Relaxed crystal structures

GdPb3 (Pm-3m), relaxed in PBE:
{"group": "Pm-3m", "cell": {"a": 4.912}, "sites": [["Gd", "1a", 0, 0, 0], ["Pb", "3c", 0, 0.5, 0.5]]}

GdSn3 (Pm-3m), relaxed in PBE:
{"group": "Pm-3m", "cell": {"a": 4.733}, "sites": [["Gd", "1a", 0, 0, 0], ["Sn", "3c", 0, 0.5, 0.5]]}

BaAu3 (Pm-3m), relaxed in PBE:
{"group": "Pm-3m", "cell": {"a": 4.658}, "sites": [["Ba", "1a", 0, 0, 0], ["Au", "3c", 0, 0.5, 0.5]]}

Sc3Te (Pm-3m), relaxed in PBE:
{"group": "Pm-3m", "cell": {"a": 4.495}, "sites": [["Te", "1a", 0, 0, 0], ["Sc", "3c", 0, 0.5, 0.5]]}

Sc3Bi (Pm-3m), relaxed in PBE:
{"group": "Pm-3m", "cell": {"a": 4.579}, "sites": [["Bi", "1a", 0, 0, 0], ["Sc", "3c", 0, 0.5, 0.5]]}

Lu3Pt (Pm-3m), relaxed in PBE:
{"group": "Pm-3m", "cell": {"a": 4.537}, "sites": [["Pt", "1a", 0, 0, 0], ["Lu", "3c", 0, 0.5, 0.5]]}

HoIn3 (Pm-3m), relaxed in PBE:
{"group": "Pm-3m", "cell": {"a": 4.637}, "sites": [["Ho", "1a", 0, 0, 0], ["In", "3c", 0, 0.5, 0.5]]}
